Relaxed structures from a DFT study of the aqueous equilibrium [Ni(C2H5O7P2)(H2O)4]⁻ ⇌ [Ni(C2H4O7P2)(H2O)4]²⁻ + H⁺; ligand, in any protonation state: 1-hydroxyethane-1,1-diphosphonate

They can include metastable forms and fragments. Learned potentials proposed many of the starting structures.

A dissolved species (2 C, 10 H, 1 Ni, 10 O and 2 P atoms, charge -2, triplet), relaxed in B3LYP-D4 in a continuum of water:
25
pbc="F F F"
Ni 0.658 -0.832 1.827
O 1.102 0.966 0.983
P 0.077 1.796 0.179
O 0.668 3.093 -0.349
O -1.226 1.947 0.965
C -0.306 0.835 -1.403
C -1.799 0.896 -1.741
O 0.449 1.434 -2.473
P 0.257 -0.907 -1.214
O -0.288 -1.447 0.099
O 1.742 -1.022 -1.432
O -0.533 -1.767 -2.334
H -1.974 0.474 -2.742
H -2.145 1.94 -1.736
H -2.399 0.33 -1.015
O 0.903 -2.002 3.331
O 2.565 -1.467 1.083
O -1.188 -0.092 2.566
H 0.779 2.282 -2.111
H -0.197 -1.638 -3.237
H 0.135 -1.989 3.92
H 2.699 -2.416 1.232
H 2.444 -1.363 0.101
H -1.313 0.75 2.016
H -1.111 0.198 3.487

A dissolved species (2 C, 8 H, 1 Ni, 9 O and 2 P atoms, charge -2, triplet), relaxed in B3LYP-D4 in a continuum of water:
22
pbc="F F F"
Ni 0.89 1.738 1.324
O 1.742 -0.014 0.984
P 0.888 -1.241 0.559
O 1.704 -2.502 0.459
O -0.368 -1.345 1.45
C 0.272 -0.75 -1.135
C -0.294 -1.941 -1.901
O 1.38 -0.231 -1.896
P -0.993 0.597 -0.991
O -0.332 1.774 -0.267
O -1.617 0.947 -2.304
O -2.121 -0.054 -0.045
H 0.48 -2.714 -2.018
H -1.147 -2.382 -1.366
H -0.635 -1.631 -2.9
O 1.208 3.578 1.63
O -0.309 0.919 2.771
H 1.883 0.373 -1.325
H -1.665 -0.596 0.664
H 0.67 4.153 1.068
H -1.185 1.332 2.822
H -0.452 -0.012 2.416

A dissolved species (2 C, 10 H, 1 Ni, 10 O and 2 P atoms, charge -2, triplet), relaxed in B3LYP-D4 in a continuum of water:
25
pbc="F F F"
Ni 0.021 -2.116 0.125
O 0.445 -0.642 1.455
P -0.425 0.619 1.647
O -1.923 0.254 1.687
O 0.039 1.463 2.81
C -0.319 1.64 0.065
C 0.584 2.864 0.217
O -1.658 2.094 -0.232
P 0.208 0.646 -1.402
O -0.382 -0.753 -1.343
O -0.036 1.419 -2.659
O 1.812 0.412 -1.197
H 0.192 3.514 1.012
H 1.608 2.57 0.488
H 0.622 3.439 -0.721
O -0.035 -3.952 -0.476
O -1.976 -2.173 0.817
O 2.123 -2.142 -0.288
H 2.318 -2.76 -1.01
H -2.102 -1.227 1.159
H -0.932 -4.309 -0.411
H -2.248 1.506 0.283
H 2.294 -1.247 -0.654
H -2.602 -2.284 0.086
H 2.371 1.162 -1.456

A dissolved species (2 C, 10 H, 1 Ni, 10 O and 2 P atoms, charge -2, triplet), relaxed in B3LYP-D4 in a continuum of water:
25
pbc="F F F"
Ni -0.139 -2.034 -0.102
O 0.656 -0.688 1.227
P -0.045 0.633 1.652
O -1.512 0.378 2.035
O 0.762 1.389 2.676
C -0.21 1.66 0.069
C 0.426 3.043 0.206
O -1.613 1.819 -0.226
P 0.521 0.749 -1.36
O -0.21 -0.581 -1.523
O 0.597 1.596 -2.591
O 2.041 0.46 -0.872
H -0.007 3.574 1.067
H 1.513 2.97 0.357
H 0.24 3.637 -0.701
O -0.6 -3.807 -0.712
O -2.088 -1.726 0.644
O 1.871 -2.629 -0.58
H 1.798 -3.422 -1.136
H -2.007 -0.896 1.214
H -1.548 -3.971 -0.617
H -2.087 1.345 0.487
H 2.34 -1.977 -1.126
H -2.703 -1.499 -0.071
H 2.003 -0.023 -0.015

A dissolved species (2 C, 10 H, 1 Ni, 10 O and 2 P atoms, charge -2, triplet), relaxed in B3LYP-D4 in a continuum of water:
25
pbc="F F F"
Ni -0.575 -1.192 0.131
O -0.168 -0.529 -1.78
P 0.225 0.975 -1.779
O -0.811 1.842 -2.477
O 1.654 1.176 -2.327
C 0.252 1.379 0.052
C 0.241 2.887 0.301
O -0.864 0.735 0.639
P 1.731 0.573 0.82
O 1.422 -0.928 0.725
O 2.98 0.925 -0.135
O 2.051 1.074 2.203
H -0.668 3.333 -0.13
H 0.25 3.098 1.382
H 1.115 3.382 -0.153
O -0.151 -3.232 -0.347
O -2.599 -1.574 -0.461
O -1.151 -1.875 2.08
H -0.7 -3.557 -1.079
H -0.928 -1.194 2.736
H -3.237 -1.308 0.22
H 0.763 -3.326 -0.661
H -2.802 -1.012 -1.227
H 2.626 1.008 -1.09
H -0.654 -2.661 2.357

A dissolved species (2 C, 8 H, 1 Ni, 9 O and 2 P atoms, charge -2, triplet), relaxed in B3LYP-D4 in a continuum of water:
22
pbc="F F F"
Ni -0.683 -0.975 1.416
O 1.195 -0.33 1.439
P 1.41 0.848 0.445
O 2.877 1.217 0.317
O 0.47 1.996 0.818
C 0.948 0.178 -1.244
C 0.668 1.328 -2.217
O 2.074 -0.599 -1.715
P -0.51 -0.972 -1.159
O -1.537 -0.186 -0.292
O -0.957 -1.33 -2.551
O -0.127 -2.175 -0.254
H 1.504 2.046 -2.217
H 0.548 0.937 -3.239
H -0.248 1.87 -1.943
O -1.226 0.744 2.494
O -2.221 -2.135 2.105
H -2.518 -2.811 1.473
H -0.642 1.369 1.967
H 2.873 -0.142 -1.398
H -0.878 0.767 3.4
H -3.02 -1.644 2.357

A dissolved species (2 C, 12 H, 1 Ni, 11 O and 2 P atoms, charge -2, triplet), relaxed in B3LYP-D4 in a continuum of water:
28
pbc="F F F"
Ni 0.649 -0.772 -2.115
O 0.74 -1.17 -0.15
P -0.384 -1.052 0.871
O 0.061 -1.824 2.199
O -1.708 -1.583 0.389
C -0.465 0.708 1.435
C -1.582 0.897 2.455
O -0.738 1.56 0.292
P 1.235 1.219 2.08
O 1.947 1.651 0.785
O 1.05 2.366 3.058
O 1.837 -0.038 2.727
H -1.631 1.95 2.767
H -2.555 0.611 2.025
H -1.407 0.281 3.349
O -0.888 0.621 -2.183
O 1.38 -1.105 -3.86
O 2.028 0.78 -1.73
O -0.835 -2.328 -2.156
H -1.321 -2.177 -1.306
H -1.011 0.979 -1.263
H 0.89 -1.8 -4.322
H 2.944 0.541 -1.937
H 0.126 1.956 0.053
H -1.732 0.206 -2.418
H 2.022 1.037 -0.758
H 0.841 -1.286 2.575
H -1.494 -2.226 -2.861

A dissolved species (2 C, 10 H, 1 Ni, 10 O and 2 P atoms, charge -2, triplet), relaxed in B3LYP-D4 in a continuum of water:
25
pbc="F F F"
Ni -0.897 -1.254 1.224
O -1.736 -0.317 -0.353
P -0.746 -0.086 -1.518
O -0.362 -1.397 -2.191
O -1.208 1.015 -2.464
C 0.769 0.556 -0.633
C 2.027 0.415 -1.485
O 0.894 -0.32 0.534
P 0.553 2.326 -0.024
O 0.379 2.25 1.481
O -0.838 2.831 -0.652
O 1.678 3.186 -0.521
H 2.912 0.774 -0.94
H 1.933 1.001 -2.41
H 2.178 -0.64 -1.755
O -1.625 -2.378 2.577
O -0.303 -2.895 -0.003
O -1.253 0.423 2.441
H -1.59 -3.313 2.329
H -0.657 1.17 2.131
H -0.303 -2.495 -0.923
H -1.091 2.291 -1.469
H -1.031 0.266 3.371
H 1.297 0.18 1.265
H -0.98 -3.589 -0.013

A dissolved species (2 C, 12 H, 1 Ni, 11 O and 2 P atoms, charge -2, triplet), relaxed in B3LYP-D4 in a continuum of water:
28
pbc="F F F"
Ni 0.498 0.183 -1.476
O -0.84 1.243 -0.36
P -1.678 0.523 0.723
O -2.627 1.48 1.433
O -2.36 -0.714 0.122
C -0.529 -0.049 2.091
C -1.054 -1.353 2.704
O -0.538 0.982 3.109
P 1.232 -0.26 1.517
O 1.133 -0.919 0.116
O 1.854 1.142 1.41
O 1.952 -1.158 2.509
H -2.119 -1.257 2.97
H -0.95 -2.197 2.008
H -0.489 -1.588 3.618
O -0.081 1.299 -3.203
O 1.868 -0.859 -2.741
O 1.971 1.653 -1.095
O -0.954 -1.279 -1.956
H -1.37 1.475 2.966
H -0.508 0.737 -3.87
H -0.768 1.933 -2.939
H 2.342 -1.518 -2.207
H 2.563 -0.269 -3.075
H 1.99 1.561 -0.077
H 1.62 2.539 -1.272
H -0.58 -2.168 -1.864
H -1.578 -1.162 -1.16

A dissolved species (2 C, 10 H, 1 Ni, 10 O and 2 P atoms, charge -2, triplet), relaxed in B3LYP-D4 in a continuum of water:
25
pbc="F F F"
Ni -0.711 -1.482 0.77
O 0.081 0.196 1.515
P 1.198 0.891 0.69
O 1.71 2.141 1.389
O 2.282 -0.129 0.323
C 0.447 1.549 -0.898
C 1.505 1.553 -2.008
O 0.036 2.912 -0.636
P -1.067 0.605 -1.442
O -0.744 -0.888 -1.134
O -2.247 1.075 -0.577
O -1.272 0.833 -2.926
H 1.127 2.107 -2.88
H 2.431 2.04 -1.661
H 1.756 0.532 -2.329
O -2.675 -0.879 1.009
O 1.127 -2.419 0.474
O -0.882 -2.564 2.546
H 0.598 3.216 0.102
H -2.866 -0.579 1.911
H -2.639 -0.038 0.425
H 1.701 -1.58 0.373
H 1.156 -2.858 -0.39
H -0.286 -3.328 2.611
H -1.769 -2.905 2.746

A dissolved species (2 C, 12 H, 1 Ni, 11 O and 2 P atoms, charge -2, triplet), relaxed in B3LYP-D4 in a continuum of water:
28
pbc="F F F"
Ni 1.067 -0.93 -0.673
O -0.74 -1.344 0.179
P -1.877 -0.297 0.119
O -3.145 -0.798 0.799
O -2.079 0.176 -1.327
C -1.383 1.186 1.157
C -1.959 2.469 0.546
O -1.965 0.994 2.47
P 0.462 1.337 1.374
O 1.067 0.998 -0.014
O 0.893 0.294 2.419
O 0.777 2.763 1.789
H -1.454 2.728 -0.396
H -3.035 2.353 0.337
H -1.83 3.306 1.248
O 0.155 -0.346 -2.492
O 2.973 -0.613 -1.582
O 2.038 -1.574 1.092
O 1.171 -2.937 -1.395
H -2.698 0.361 2.335
H -0.766 -0.086 -2.143
H 0.548 0.476 -2.823
H 3.23 0.31 -1.424
H 3.659 -1.137 -1.137
H 1.696 -2.438 1.367
H 1.619 -0.895 1.729
H 0.331 -3.38 -1.193
H 1.246 -2.978 -2.362

A dissolved species (2 C, 12 H, 1 Ni, 11 O and 2 P atoms, charge -2, triplet), relaxed in B3LYP-D4 in a continuum of water:
28
pbc="F F F"
Ni 1.106 -0.869 -0.685
O -0.697 -1.353 0.139
P -1.88 -0.36 0.046
O -3.137 -0.915 0.703
O -2.075 0.091 -1.408
C -1.478 1.153 1.079
C -2.12 2.398 0.455
O -2.058 0.936 2.389
P 0.355 1.406 1.308
O 0.993 1.071 -0.067
O 0.831 0.409 2.378
O 0.59 2.855 1.695
H -2.042 3.245 1.153
H -1.625 2.679 -0.485
H -3.186 2.221 0.241
O 0.192 -0.388 -2.528
O 3.001 -0.437 -1.573
O 2.073 -1.433 1.11
O 1.34 -2.864 -1.422
H -2.764 0.275 2.25
H -0.741 -0.144 -2.202
H 0.567 0.432 -2.885
H 3.304 0.427 -1.248
H 3.697 -1.06 -1.309
H 1.759 -2.302 1.402
H 1.616 -0.755 1.725
H 1.903 -3.406 -0.845
H 0.478 -3.311 -1.417

A dissolved species (2 C, 8 H, 1 Ni, 9 O and 2 P atoms, charge -2, triplet), relaxed in B3LYP-D4 in a continuum of water:
22
pbc="F F F"
Ni 1.106 -1.682 -0.788
O 1.787 0.127 -0.301
P 1.073 1.445 0.001
O 1.929 2.517 0.595
O 0.409 2.012 -1.348
C -0.383 1.02 1.044
C 0.073 0.523 2.419
O -1.157 2.228 1.176
P -1.42 -0.26 0.166
O -0.597 -1.57 0.232
O -2.735 -0.342 0.9
O -1.533 0.218 -1.3
H 0.613 1.323 2.948
H 0.735 -0.349 2.332
H -0.801 0.235 3.024
O 0.25 -1.199 -2.606
O 1.926 -3.342 -1.13
H -0.383 1.438 -1.568
H -2.016 1.988 1.563
H -0.538 -0.666 -2.28
H -0.114 -1.976 -3.058
H 1.775 -3.686 -2.022

A dissolved species (2 C, 10 H, 1 Ni, 10 O and 2 P atoms, charge -2, triplet), relaxed in B3LYP-D4 in a continuum of water:
25
pbc="F F F"
Ni -0.613 0.342 -2.553
O -1.567 -0.161 -0.918
P -1.54 0.388 0.536
O -2.848 0.141 1.244
O -1.07 1.855 0.559
C -0.189 -0.641 1.353
C -0.509 -0.896 2.826
O -0.13 -1.921 0.692
P 1.494 0.141 1.218
O 1.244 1.633 1.776
O 2.481 -0.537 2.121
O 1.897 0.228 -0.25
H -0.545 0.047 3.39
H 0.26 -1.54 3.278
H -1.485 -1.392 2.918
O 0.353 1.929 -1.671
O -0.985 0.259 -4.39
O 1.016 -0.906 -2.405
H -0.224 2.128 -0.878
H -0.365 -0.285 -4.897
H 0.765 -1.84 -2.338
H 0.387 1.968 1.376
H -0.363 -1.771 -0.241
H 1.418 -0.651 -1.518
H 1.118 1.482 -1.226

A dissolved species (2 C, 8 H, 1 Ni, 9 O and 2 P atoms, charge -2, triplet), relaxed in B3LYP-D4 in a continuum of water:
22
pbc="F F F"
Ni 0.928 1.656 -1.154
O 0.309 -0.069 -1.89
P 0.288 -1.345 -1.011
O 1.636 -1.487 -0.269
O -0.147 -2.571 -1.768
C -0.977 -0.971 0.309
C -2.304 -0.518 -0.306
O -1.153 -2.191 1.053
P -0.326 0.324 1.458
O 1.023 -0.339 2.03
O -1.258 0.56 2.604
O 0.023 1.566 0.637
H -2.665 -1.27 -1.024
H -3.063 -0.399 0.483
H -2.196 0.442 -0.829
O 1.016 3.52 -1.46
O 2.764 0.836 -0.737
H -1.819 -2.039 1.743
H 1.473 -0.834 1.283
H 0.756 4.045 -0.691
H 2.519 -0.117 -0.524
H 3.173 1.2 0.064

A dissolved species (2 C, 8 H, 1 Ni, 9 O and 2 P atoms, charge -2, triplet), relaxed in B3LYP-D4 in a continuum of water:
22
pbc="F F F"
Ni -1.252 -0.609 1.754
O 0.706 -0.58 1.614
P 1.283 0.54 0.692
O 2.798 0.499 0.658
O 0.671 1.886 1.095
C 0.774 0.154 -1.07
C 0.668 1.46 -1.868
O 1.818 -0.668 -1.641
P -0.816 -0.815 -1.193
O -1.746 -0.193 -0.099
O -1.396 -0.624 -2.576
O -0.512 -2.277 -0.834
H 1.574 2.072 -1.734
H 0.557 1.233 -2.938
H -0.198 2.056 -1.548
O -1.374 1.256 2.498
O -1.468 -2.594 1.505
H -0.89 -3.127 2.074
H -2.171 1.74 2.229
H 2.632 -0.441 -1.152
H -0.589 1.67 1.981
H -1.07 -2.638 0.555

A dissolved species (2 C, 10 H, 1 Ni, 10 O and 2 P atoms, charge -2, triplet), relaxed in B3LYP-D4 in a continuum of water:
25
pbc="F F F"
Ni -1.054 -1.185 1.21
O -1.806 -0.306 -0.446
P -0.762 -0.133 -1.573
O -0.388 -1.473 -2.193
O -1.151 0.954 -2.568
C 0.732 0.495 -0.642
C 2.021 0.288 -1.429
O 0.782 -0.34 0.562
P 0.542 2.291 -0.103
O 0.325 2.27 1.399
O -0.82 2.806 -0.783
O 1.7 3.106 -0.599
H 2.891 0.643 -0.858
H 1.985 0.842 -2.379
H 2.154 -0.78 -1.654
O -1.404 -2.217 2.771
O -0.655 -2.915 0.021
O -1.468 0.564 2.307
H -1.275 -3.162 2.606
H -0.816 1.271 2.015
H 0.169 -3.356 0.279
H -1.053 2.253 -1.598
H -1.312 0.43 3.254
H 1.155 0.185 1.293
H -0.49 -2.534 -0.892

A dissolved species (2 C, 10 H, 1 Ni, 10 O and 2 P atoms, charge -2, triplet), relaxed in B3LYP-D4 in a continuum of water:
25
pbc="F F F"
Ni -0.931 -1.221 1.292
O -1.712 -0.415 -0.377
P -0.675 -0.225 -1.511
O -0.234 -1.564 -2.088
O -1.12 0.81 -2.535
C 0.787 0.502 -0.6
C 2.081 0.345 -1.391
O 0.882 -0.304 0.617
P 0.502 2.299 -0.109
O 0.321 2.322 1.396
O -0.907 2.709 -0.768
O 1.595 3.164 -0.665
H 2.934 0.759 -0.833
H 2.013 0.874 -2.353
H 2.269 -0.72 -1.591
O -1.947 -2.244 2.54
O -0.341 -2.945 0.177
O -1.2 0.485 2.489
H -2 -3.17 2.264
H -2.128 0.765 2.517
H 0.533 -3.268 0.447
H -1.107 2.143 -1.579
H -0.687 1.25 2.088
H 1.294 0.226 1.321
H -0.221 -2.577 -0.749

A dissolved species (2 C, 12 H, 1 Ni, 11 O and 2 P atoms, charge -2, triplet), relaxed in B3LYP-D4 in a continuum of water:
28
pbc="F F F"
Ni -1.187 -0.418 -0.869
O 0.796 -0.567 -1.305
P 1.808 -0.875 -0.171
O 1.269 -1.998 0.734
O 3.194 -1.158 -0.724
C 1.937 0.668 0.874
C 2.619 0.343 2.202
O 2.779 1.618 0.17
P 0.28 1.516 1.11
O -0.83 0.454 0.942
O 0.234 2.169 2.476
O 0.247 2.525 -0.061
H 3.582 -0.164 2.031
H 1.991 -0.315 2.818
H 2.809 1.267 2.768
O -3.279 -0.215 -0.461
O -1.232 1.441 -1.867
O -1.707 -1.36 -2.717
O -1.166 -2.331 0.023
H 2.164 2.202 -0.314
H -3.75 -1.062 -0.402
H -3.358 0.18 0.423
H -2.116 1.838 -1.831
H -0.662 1.981 -1.221
H -2.113 -2.232 -2.582
H -2.357 -0.858 -3.234
H -1.742 -2.347 0.802
H -0.21 -2.302 0.385

A dissolved species (2 C, 12 H, 1 Ni, 11 O and 2 P atoms, charge -2, triplet), relaxed in B3LYP-D4 in a continuum of water:
28
pbc="F F F"
Ni -1.088 -0.82 -0.707
O 0.327 -1.226 0.704
P 0.514 -0.261 1.905
O 1.413 -0.861 2.972
O -0.85 0.196 2.45
C 1.363 1.24 1.2
C 2.877 1.012 1.109
O 1.112 2.35 2.098
P 0.686 1.729 -0.479
O -0.76 1.193 -0.602
O 0.725 3.252 -0.45
O 1.578 1.094 -1.554
H 3.113 0.102 0.541
H 3.371 1.863 0.614
H 3.298 0.907 2.12
O -2.597 -0.582 0.751
O -1.577 -2.896 -0.809
O -2.535 -0.527 -2.254
O 0.371 -1.078 -2.216
H 1.014 3.131 1.52
H -2.952 -1.437 1.037
H -1.997 -0.261 1.514
H -1.354 -3.285 -1.67
H -1.018 -3.368 -0.171
H -2.501 0.401 -2.539
H -3.441 -0.651 -1.928
H -0.017 -0.978 -3.098
H 0.926 -0.238 -2.06

A dissolved species (2 C, 12 H, 1 Ni, 11 O and 2 P atoms, charge -2, triplet), relaxed in B3LYP-D4 in a continuum of water:
28
pbc="F F F"
Ni -1.194 -0.636 -0.711
O 0.205 -1.159 0.68
P 0.482 -0.219 1.884
O 1.342 -0.897 2.936
O -0.835 0.341 2.448
C 1.441 1.211 1.173
C 2.928 0.858 1.053
O 1.3 2.33 2.083
P 0.773 1.768 -0.489
O -0.711 1.344 -0.595
O 0.929 3.282 -0.444
O 1.594 1.081 -1.589
H 3.077 -0.064 0.473
H 3.482 1.67 0.556
H 3.356 0.709 2.055
O -2.659 -0.291 0.766
O -1.772 -2.694 -0.778
O -2.681 -0.232 -2.195
O 0.173 -0.943 -2.29
H 1.247 3.121 1.51
H -3.072 -1.12 1.053
H -2.027 -0.021 1.522
H -1.675 -3.103 -1.654
H -1.16 -3.182 -0.203
H -3.561 -0.561 -1.953
H -2.48 -0.649 -3.048
H 0.824 -0.183 -2.099
H 0.674 -1.759 -2.143

A dissolved species with 12 outer waters (2 C, 36 H, 1 Ni, 23 O and 2 P atoms, charge -2, triplet), relaxed in B3LYP-D4 in a continuum of water:
64
pbc="F F F"
Ni 0.188 0.134 -1.387
O -1.353 1.034 -0.338
P -2.262 0.194 0.59
O -3.383 1.039 1.18
O -2.733 -1.067 -0.143
C -1.278 -0.33 2.093
C -1.823 -1.657 2.634
O -1.436 0.696 3.093
P 0.531 -0.481 1.706
O 0.592 -1.009 0.256
O 1.157 0.921 1.794
O 1.165 -1.476 2.669
H -2.914 -1.598 2.769
H -1.605 -2.491 1.952
H -1.362 -1.876 3.608
O -0.261 1.328 -3.052
O 1.786 -0.914 -2.409
O 1.546 1.6 -0.724
O -1.101 -1.394 -2.103
H -2.294 1.122 2.908
H 0.217 1.001 -3.85
H 0.018 2.255 -2.892
H 1.79 -1.827 -2.038
H 2.645 -0.527 -2.117
H 1.414 1.548 0.263
H 1.28 2.494 -1.045
H -0.662 -2.253 -1.991
H -1.822 -1.365 -1.387
O -1.251 3.682 0.129
H -1.359 2.708 -0.042
H -0.69 3.701 0.939
O 2.624 -3.583 1.684
H 3.537 -3.356 1.913
H 2.089 -2.817 2.018
O 0.965 -0.186 -4.998
H 0.106 -0.663 -5.076
H 1.384 -0.585 -4.206
O -1.573 -1.317 -4.829
H -1.716 -2.23 -5.121
H -1.507 -1.37 -3.847
O 3.645 -0.937 3.734
H 2.733 -1.148 3.419
H 3.945 -0.285 3.066
O -5.078 -2.221 0.648
H -5.384 -1.54 1.284
H -4.218 -1.847 0.333
O 0.357 3.419 2.389
H 0.626 2.477 2.223
H 1.182 3.924 2.337
O 3.916 1.006 1.703
H 4.111 0.727 0.789
H 2.928 0.999 1.746
O -5.529 -0.015 2.381
H -6.281 0.538 2.122
H -4.737 0.403 1.941
O 0.454 3.775 -1.921
H -0.205 3.916 -1.183
H 0.847 4.637 -2.12
O 1.404 -3.232 -0.883
H 1.014 -2.472 -0.372
H 2.044 -3.583 -0.233
O 3.902 0.423 -1.205
H 4.539 0.92 -1.74
H 3.136 1.034 -1.062

A dissolved species with 12 outer waters (2 C, 36 H, 1 Ni, 23 O and 2 P atoms, charge -2, triplet), relaxed in B3LYP-D4 in a continuum of water:
64
pbc="F F F"
Ni 0.419 -0.265 -1.403
O -1.164 0.681 -0.517
P -2.093 0.037 0.532
O -3.082 1.067 1.074
O -2.722 -1.232 -0.051
C -1.09 -0.436 2.055
C -1.407 -1.87 2.491
O -1.451 0.468 3.121
P 0.725 -0.264 1.738
O 0.97 -1.018 0.413
O 1.066 1.228 1.608
O 1.489 -0.936 2.88
H -2.491 -1.999 2.62
H -1.058 -2.6 1.748
H -0.912 -2.086 3.448
O -0.094 0.417 -3.334
O 2.097 -1.206 -2.301
O 1.51 1.525 -1.03
O -0.807 -1.983 -1.727
H -2.215 0.984 2.797
H 0.536 1.077 -3.663
H -0.97 0.886 -3.278
H 2.586 -1.715 -1.617
H 2.725 -0.492 -2.57
H 1.475 1.507 -0.036
H 0.96 2.319 -1.26
H -0.373 -2.805 -1.453
H -1.569 -1.842 -1.085
O -2.273 -2.002 -4.088
H -1.662 -2.035 -3.317
H -1.881 -1.341 -4.678
O 0.412 -0.016 5.249
H 0.927 -0.389 4.495
H -0.399 0.277 4.793
O 3.725 1.877 1.694
H 2.755 1.671 1.703
H 3.896 2.188 0.792
O -2.433 1.594 -2.711
H -2.031 1.434 -1.82
H -3.118 0.891 -2.748
O 4.206 -0.873 2.141
H 4.23 0.083 1.919
H 3.287 -0.982 2.477
O -0.861 3.191 1.309
H -1.692 2.685 1.234
H -0.178 2.493 1.472
O 1.975 -3.623 2.573
H 2.421 -3.583 1.708
H 1.745 -2.676 2.737
O -5.239 1.453 -0.592
H -5.025 0.864 -1.335
H -4.473 1.337 0.023
O 3.109 -2.496 0.01
H 3.761 -2.009 0.555
H 2.268 -2.009 0.234
O -4.107 -0.689 -2.385
H -3.596 -1.172 -3.071
H -3.644 -0.918 -1.541
O 3.582 1.063 -2.729
H 2.967 1.391 -2.031
H 4.457 1.043 -2.313
O -0.105 3.691 -1.289
H 0.356 4.543 -1.313
H -0.424 3.597 -0.354
